Relaxed structures from a DFT study of a free-standing 0.8 nm thick (100) film of CuAl2 (I4/mcm); 8 atomic layers, both faces Al-terminated and cut 1.09 Å above the next Al layer

They can include metastable forms, forms that only their symmetry keeps from distorting, and reference structures, such as a clean host or a free molecule. Many lattices were held, and may come from another functional.

A film (12 Al and 4 Cu atoms), relaxed in PBEsol:
16
Lattice="4.7938 0 0 0 5.995 0 0 0 22.1" pbc="T T F"
Al 0 1.964 7.681
Al 2.397 4.031 7.681
Al 2.397 0.951 8.476
Al 0 5.044 8.476
Cu 1.198 2.998 9.667
Cu 3.595 2.998 9.667
Al 0 0.945 10.435
Al 2.397 5.05 10.435
Al 2.397 2.053 11.665
Al 0 3.942 11.665
Cu 1.198 0 12.433
Cu 3.595 0 12.433
Al 0 2.046 13.624
Al 2.397 3.949 13.624
Al 2.397 1.033 14.419
Al 0 4.962 14.419

A film (12 Al and 4 Cu atoms), relaxed in r2SCAN:
16
Lattice="4.7938 0 0 0 5.995 0 0 0 22.1" pbc="T T F"
Al 0 1.861 7.714
Al 2.397 4.134 7.714
Al 2.397 0.943 8.506
Al 0 5.052 8.506
Cu 1.198 2.998 9.635
Cu 3.595 2.998 9.635
Al 0 0.962 10.466
Al 2.397 5.033 10.466
Al 2.397 2.036 11.634
Al 0 3.959 11.634
Cu 1.198 0 12.465
Cu 3.595 0 12.465
Al 0 2.054 13.594
Al 2.397 3.941 13.594
Al 2.397 1.136 14.386
Al 0 4.859 14.386
